Relaxed surfaces of YCo2GeC (Cmcm)

Miller indices refer to the conventional cell with roughly a = 3.7 Å, b = 10.6 Å, c = 6.8 Å. A slab's termination, or an adsorbate's site, needn't be the most stable one. Unless it was free, the lattice is the bulk crystal's, which may come from another functional.

A (112) slab (20 C, 40 Co, 20 Ge and 20 Y atoms), relaxed in r2SCAN:
100
Lattice="10.1288 0 0 2.7832 10.8695 0 0 0 26.4436" pbc="T T F"
Ge 1.106 2.497 7.804
Ge 2.498 7.931 7.804
Co 3.286 3.249 7.881
Co 4.678 8.684 7.881
Y 6.17 4.347 8.217
C 3.627 4.88 8.241
C 8.669 4.876 8.24
Y 7.562 9.781 8.217
C 5.018 10.315 8.241
C 10.061 10.311 8.239
Co 8.99 3.145 8.327
Co 10.381 8.58 8.327
Y 11.2 5.363 8.41
Y 12.592 10.798 8.41
Co 7.089 1.17 8.551
Co 8.48 6.605 8.551
Ge 4.829 1.776 8.817
Ge 6.221 7.211 8.817
Co 2.525 0.992 8.963
Co 3.916 6.427 8.963
Co 10.756 2.669 10.145
Co 12.147 8.104 10.145
Ge 8.507 1.891 10.27
Ge 9.899 7.326 10.27
Y 3.419 3.745 10.621
Y 4.81 9.18 10.621
Co 6.212 2.549 10.654
C 5.954 4.271 10.741
Co 7.604 7.984 10.654
C 7.346 9.706 10.741
C 11.02 4.264 10.763
C 12.412 9.699 10.763
Co 4.308 0.557 10.862
Y 8.483 4.776 10.882
Co 5.7 5.992 10.862
Y 9.875 10.211 10.882
Ge 2.041 1.179 11.329
Ge 3.432 6.614 11.329
Co 9.896 0.401 11.452
Co 11.288 5.836 11.452
Co 7.975 2.096 12.565
Co 9.366 7.531 12.565
Ge 5.697 1.332 12.651
Ge 7.089 6.767 12.651
Co 3.428 1.969 13.104
Y 10.774 3.158 13.117
Co 4.82 7.404 13.104
Y 12.165 8.593 13.117
C 3.171 3.682 13.222
C 8.235 3.682 13.222
C 4.562 9.117 13.222
C 9.627 9.117 13.222
Y 5.697 4.206 13.327
Co 2.913 5.396 13.339
Y 7.088 9.641 13.327
Co 4.305 10.831 13.339
Ge 9.382 0.598 13.793
Ge 10.773 6.033 13.793
Co 8.496 5.269 13.879
Co 9.887 10.704 13.879
Co 5.182 1.529 14.992
Co 6.574 6.964 14.992
Ge 2.909 0.751 15.115
Ge 4.301 6.186 15.115
Co 0.642 1.373 15.582
Y 7.987 2.588 15.562
Co 2.033 6.808 15.582
Y 9.379 8.023 15.562
C 5.45 3.101 15.681
C 10.516 3.094 15.702
C 6.842 8.535 15.681
C 11.908 8.529 15.702
Y 2.923 3.62 15.822
Co 10.258 4.816 15.789
Y 4.314 9.055 15.822
Co 11.65 10.251 15.789
Ge 6.572 0.039 16.174
Ge 7.963 5.474 16.174
Co 5.715 4.696 16.299
Co 7.106 10.13 16.299
Co 2.425 0.938 17.481
Co 3.817 6.373 17.481
Ge 0.121 0.154 17.626
Ge 1.512 5.589 17.626
Co 7.99 0.76 17.892
Co 9.382 6.195 17.892
Y 5.27 2.002 18.033
Y 6.662 7.437 18.033
Co 7.481 4.219 18.116
Co 8.872 9.654 18.116
C 2.715 2.485 18.202
C 7.801 2.489 18.204
Y 10.3 3.018 18.227
C 4.107 7.919 18.202
C 9.193 7.924 18.204
Y 11.692 8.453 18.227
Co 3.055 4.116 18.563
Ge 5.235 4.868 18.64
Co 4.447 9.55 18.563
Ge 6.627 10.303 18.64

A (110) slab (12 C, 24 Co, 12 Ge and 12 Y atoms), relaxed in r2SCAN:
60
Lattice="6.7979 0 0 0 11.2202 0 0 0 25.5548" pbc="T T F"
Y 1.699 1.018 7.841
Y 1.699 6.628 7.841
Ge 5.098 2.985 8.264
Ge 5.098 8.595 8.264
Co 0.393 3.98 8.749
Co 3.006 3.98 8.749
Co 0.393 9.59 8.749
Co 3.006 9.59 8.749
C 3.405 5.593 9.199
C 6.792 5.593 9.199
C 3.405 11.203 9.199
C 6.792 11.203 9.199
Co 3.787 1.596 9.766
Co 6.41 1.596 9.766
Co 3.787 7.207 9.766
Co 6.41 7.207 9.766
Ge 1.699 2.683 10.223
Ge 1.699 8.294 10.223
Y 5.098 4.504 10.807
Y 5.098 10.114 10.807
Y 1.699 5.477 11.213
Y 1.7 11.087 11.213
Ge 5.098 1.665 11.789
Ge 5.098 7.275 11.789
Co 0.388 2.748 12.227
Co 3.011 2.748 12.227
Co 0.388 8.358 12.227
Co 3.011 8.358 12.227
C 0 4.354 12.777
C 3.399 4.354 12.777
C 0 9.964 12.777
C 3.399 9.964 12.777
Co 3.787 0.349 13.328
Co 6.41 0.349 13.328
Co 3.787 5.96 13.328
Co 6.41 5.96 13.328
Ge 1.7 1.433 13.766
Ge 1.699 7.043 13.766
Y 5.098 3.231 14.342
Y 5.098 8.841 14.342
Y 1.699 4.204 14.748
Y 1.699 9.814 14.748
Ge 5.098 0.414 15.331
Ge 5.098 6.024 15.331
Co 0.388 1.501 15.789
Co 3.011 1.501 15.789
Co 0.388 7.111 15.789
Co 3.011 7.111 15.789
C 0.006 3.115 16.356
C 3.393 3.115 16.356
C 0.006 8.725 16.356
C 3.393 8.725 16.356
Co 3.792 4.728 16.806
Co 6.405 4.728 16.806
Co 3.792 10.338 16.806
Co 6.405 10.338 16.806
Ge 1.699 0.113 17.291
Ge 1.699 5.723 17.291
Y 5.098 2.079 17.714
Y 5.098 7.689 17.714

A (111) slab (16 C, 32 Co, 16 Ge and 16 Y atoms), relaxed in r2SCAN with the first 30 atoms held:
80
Lattice="7.7658 0 0 1.8151 11.0724 0 0 0 27.5899" pbc="T T F"
Co 5.615 0.698 11.74
Co 6.522 6.235 11.74
Y 4.463 3.804 12.039
Y 5.371 9.341 12.039
Co 1.732 2.509 12.303
Co 2.64 8.045 12.303
Ge 3.555 1.093 12.917
Ge 4.463 6.629 12.917
Ge 7.438 1.517 13.049
C 2.068 4.073 12.983
Ge 8.346 7.053 13.049
C 2.975 9.609 12.983
Co 1.496 0.101 13.663
Co 2.404 5.637 13.663
Y 7.438 4.342 13.927
Y 8.346 9.878 13.927
Co 5.379 1.911 14.226
Co 6.286 7.448 14.226
C 5.043 3.585 14.552
C 5.951 9.121 14.552
Co 4.707 5.259 14.878
Co 5.615 10.795 14.878
Y 2.648 2.829 15.177
Y 3.555 8.365 15.177
Co 7.683 1.534 15.441
Co 8.59 7.07 15.441
Ge 1.74 0.118 16.055
C 8.018 3.098 16.121
Ge 2.648 5.654 16.055
C 8.926 8.634 16.121
Y 2.126 0.696 7.763
Y 3.033 6.233 7.763
Co 1.295 3.801 8.103
Co 2.203 9.337 8.103
C 8.551 5.506 8.202
C 9.459 11.042 8.202
Co 7.454 1.656 8.74
Co 8.361 7.192 8.74
Y 6.31 4.732 8.968
Y 7.218 10.269 8.968
Co 3.461 3.498 9.165
Co 4.369 9.034 9.165
Ge 5.34 2.066 9.67
C 3.905 5.055 9.748
Ge 6.248 7.602 9.67
C 4.813 10.591 9.748
Ge 1.505 2.448 9.999
Ge 2.413 7.984 9.999
Co 3.342 1.078 10.468
Co 4.25 6.614 10.468
Y 1.476 5.302 10.815
Y 2.383 10.838 10.815
Co 7.167 2.871 11.098
Co 8.075 8.407 11.098
C 6.846 4.557 11.407
C 7.753 10.093 11.407
Ge 5.609 0.542 16.195
Ge 6.517 6.078 16.195
Co 8.35 4.678 16.747
Co 9.257 10.214 16.747
Y 5.611 3.329 17.072
Y 6.519 8.866 17.072
Co 3.548 0.962 17.373
Co 4.455 6.498 17.373
C 3.218 2.627 17.726
C 4.125 8.163 17.726
Co 2.866 4.297 18.02
Co 3.774 9.833 18.02
Y 0.891 1.844 18.328
Y 1.798 7.38 18.328
Co 5.895 0.589 18.574
Co 6.802 6.126 18.574
Ge 0.789 4.654 19.127
Ge 1.696 10.19 19.127
C 6.284 2.113 19.242
Ge 4.708 5.102 19.235
C 7.192 7.649 19.242
Ge 5.615 10.638 19.235
Co 6.531 3.731 19.661
Co 7.439 9.267 19.661

A (112) slab (16 C, 32 Co, 16 Ge and 16 Y atoms), relaxed in r2SCAN:
80
Lattice="10.1288 0 0 2.7832 10.8695 0 0 0 23.9925" pbc="T T F"
Ge 1.106 2.501 7.799
Ge 2.498 7.936 7.799
Co 3.289 3.249 7.881
Co 4.681 8.684 7.881
Y 6.172 4.344 8.221
C 8.67 4.88 8.241
Y 7.563 9.779 8.221
C 10.062 10.315 8.241
Co 8.996 3.155 8.327
C 3.626 4.88 8.251
Co 10.387 8.59 8.327
C 5.018 10.314 8.251
Y 11.204 5.366 8.41
Y 12.596 10.801 8.41
Co 7.091 1.178 8.544
Co 8.483 6.613 8.544
Ge 4.829 1.774 8.822
Ge 6.221 7.209 8.822
Co 2.528 0.995 8.961
Co 3.919 6.43 8.961
Co 10.763 2.665 10.14
Co 12.154 8.1 10.14
Ge 8.508 1.899 10.261
Ge 9.9 7.334 10.261
Y 3.425 3.741 10.637
Y 4.817 9.176 10.637
Co 6.208 2.545 10.657
C 5.957 4.268 10.744
Co 7.6 7.98 10.657
C 7.349 9.703 10.744
C 11.027 4.263 10.75
C 12.419 9.698 10.75
Co 4.307 0.553 10.865
Y 8.481 4.78 10.879
Co 5.699 5.988 10.865
Y 9.873 10.214 10.879
Ge 2.049 1.177 11.329
Ge 3.441 6.611 11.329
Co 9.901 0.402 11.437
Co 11.293 5.837 11.437
Co 7.961 2.112 12.555
Co 9.352 7.546 12.555
Ge 5.684 1.338 12.663
Ge 7.075 6.772 12.663
Co 3.426 1.961 13.128
Y 10.772 3.169 13.114
Co 4.818 7.396 13.128
Y 12.164 8.604 13.114
C 3.167 3.681 13.248
C 8.227 3.686 13.242
C 4.559 9.116 13.248
C 9.618 9.12 13.242
Co 2.916 5.404 13.336
Co 4.308 10.839 13.336
Y 5.699 4.208 13.356
Y 7.091 9.643 13.356
Ge 9.354 0.615 13.731
Ge 10.746 6.05 13.731
Co 8.491 5.284 13.852
Co 9.883 10.719 13.852
Co 5.205 1.519 15.031
Co 6.597 6.954 15.031
Ge 2.904 0.74 15.17
Ge 4.296 6.175 15.17
Co 0.642 1.336 15.449
Co 2.033 6.771 15.449
Y 8.049 2.583 15.583
Y 9.441 8.018 15.583
C 5.498 3.069 15.741
Co 10.258 4.794 15.666
C 6.89 8.504 15.741
Co 11.65 10.229 15.666
C 10.584 3.069 15.751
Y 2.953 3.605 15.771
C 11.975 8.504 15.751
Y 4.345 9.04 15.771
Co 5.836 4.699 16.112
Co 7.227 10.134 16.112
Ge 6.627 0.013 16.193
Ge 8.018 5.448 16.193

A (112) slab with H added as an adsorbate (16 C, 32 Co, 16 Ge, 1 H and 16 Y atoms, net moment 0.2 μB), relaxed in r2SCAN with the first 40 atoms held:
81
Lattice="10.1288 0 0 2.7832 10.8695 0 0 0 23.9925" pbc="T T F"
Ge 1.106 2.501 6.549
Ge 2.498 7.936 6.549
Co 3.289 3.249 6.631
Co 4.681 8.684 6.631
Y 6.172 4.344 6.971
C 3.626 4.88 7.001
C 8.67 4.88 6.991
Y 7.563 9.779 6.971
C 5.018 10.314 7.001
C 10.062 10.315 6.991
Co 8.996 3.155 7.077
Co 10.387 8.59 7.077
Y 11.204 5.366 7.16
Y 12.596 10.801 7.16
Co 7.091 1.178 7.294
Co 8.483 6.613 7.294
Ge 4.829 1.774 7.572
Ge 6.221 7.209 7.572
Co 2.528 0.995 7.711
Co 3.919 6.43 7.711
Co 10.763 2.665 8.89
Co 12.154 8.1 8.89
Ge 8.508 1.899 9.011
Ge 9.9 7.334 9.011
Co 6.208 2.545 9.407
Y 3.425 3.741 9.387
Co 7.6 7.98 9.407
Y 4.817 9.176 9.387
C 5.957 4.268 9.494
C 11.027 4.263 9.5
C 7.349 9.703 9.494
C 12.419 9.698 9.5
Co 4.307 0.553 9.615
Y 8.481 4.78 9.629
Co 5.699 5.988 9.615
Y 9.873 10.214 9.629
Ge 2.049 1.177 10.079
Ge 3.441 6.611 10.079
Co 9.901 0.402 10.187
Co 11.293 5.837 10.187
Co 7.954 2.11 11.301
Co 9.357 7.542 11.307
Ge 5.68 1.339 11.416
Ge 7.086 6.769 11.416
Co 3.422 1.964 11.881
Y 10.765 3.163 11.859
Co 4.828 7.396 11.87
Y 12.166 8.592 11.869
C 3.16 3.682 12
C 8.222 3.682 11.986
C 4.562 9.114 11.993
C 9.618 9.116 11.993
Y 5.693 4.211 12.107
Co 2.915 5.404 12.076
Y 7.089 9.646 12.109
Co 4.305 10.837 12.083
Ge 9.346 0.611 12.473
Ge 10.751 6.043 12.494
Co 8.501 5.273 12.609
Co 9.877 10.715 12.601
Co 5.188 1.524 13.785
Co 6.592 6.95 13.779
Ge 2.891 0.75 13.93
Ge 4.285 6.182 13.908
Co 0.622 1.328 14.194
Co 2.028 6.78 14.249
Y 8.023 2.581 14.321
Y 9.436 8.008 14.335
Co 11.649 10.241 14.41
C 10.541 3.042 14.484
C 5.473 3.076 14.494
Y 2.908 3.641 14.524
Co 10.266 4.783 14.456
C 6.889 8.496 14.498
C 11.971 8.521 14.477
Y 4.347 9.038 14.513
Ge 6.615 0.008 14.939
Co 5.818 4.703 14.856
Ge 8.007 5.437 14.938
Co 7.22 10.127 14.851
H 1.42 5.501 15.213

A (112) slab with CO added as an adsorbate (17 C, 32 Co, 16 Ge, 1 O and 16 Y atoms, net moment 0.6 μB), relaxed in r2SCAN with the first 40 atoms held:
82
Lattice="10.1288 0 0 2.7832 10.8695 0 0 0 23.9925" pbc="T T F"
Ge 1.106 2.501 6.549
Ge 2.498 7.936 6.549
Co 3.289 3.249 6.631
Co 4.681 8.684 6.631
Y 6.172 4.344 6.971
C 3.626 4.88 7.001
C 8.67 4.88 6.991
Y 7.563 9.779 6.971
C 5.018 10.314 7.001
C 10.062 10.315 6.991
Co 8.996 3.155 7.077
Co 10.387 8.59 7.077
Y 11.204 5.366 7.16
Y 12.596 10.801 7.16
Co 7.091 1.178 7.294
Co 8.483 6.613 7.294
Ge 4.829 1.774 7.572
Ge 6.221 7.209 7.572
Co 2.528 0.995 7.711
Co 3.919 6.43 7.711
Co 10.763 2.665 8.89
Co 12.154 8.1 8.89
Ge 8.508 1.899 9.011
Ge 9.9 7.334 9.011
Co 6.208 2.545 9.407
Y 3.425 3.741 9.387
Co 7.6 7.98 9.407
Y 4.817 9.176 9.387
C 5.957 4.268 9.494
C 11.027 4.263 9.5
C 7.349 9.703 9.494
C 12.419 9.698 9.5
Co 4.307 0.553 9.615
Y 8.481 4.78 9.629
Co 5.699 5.988 9.615
Y 9.873 10.214 9.629
Ge 2.049 1.177 10.079
Ge 3.441 6.611 10.079
Co 9.901 0.402 10.187
Co 11.293 5.837 10.187
Co 7.958 2.114 11.301
Co 9.351 7.551 11.304
Ge 5.681 1.341 11.415
Ge 7.081 6.773 11.414
Co 3.424 1.962 11.884
Y 10.78 3.159 11.865
Co 4.823 7.395 11.873
Y 12.164 8.607 11.855
C 3.162 3.677 12.018
C 8.231 3.684 11.991
C 4.559 9.112 11.995
C 9.621 9.12 11.996
Y 5.692 4.209 12.109
Co 2.905 5.397 12.087
Y 7.093 9.643 12.11
Co 4.307 10.834 12.082
Ge 9.35 0.616 12.476
Ge 10.74 6.046 12.474
Co 8.497 5.284 12.598
Co 9.88 10.722 12.604
Co 5.194 1.516 13.781
Co 6.595 6.953 13.778
Ge 2.889 0.742 13.929
Ge 4.282 6.181 13.905
Co 0.63 1.344 14.187
Y 8.038 2.583 14.327
Co 1.989 6.746 14.273
Y 9.446 8 14.347
Co 11.654 10.225 14.403
C 5.497 3.063 14.495
C 10.536 3.051 14.477
Co 10.305 4.804 14.478
C 6.892 8.498 14.496
C 11.976 8.501 14.494
Y 4.341 9.029 14.52
Y 2.954 3.61 14.627
Co 5.83 4.694 14.828
Ge 8.011 5.43 14.924
Co 7.216 10.126 14.856
Ge 9.398 10.868 14.932
C 1.51 5.501 15.579
O 2.077 5.036 16.552
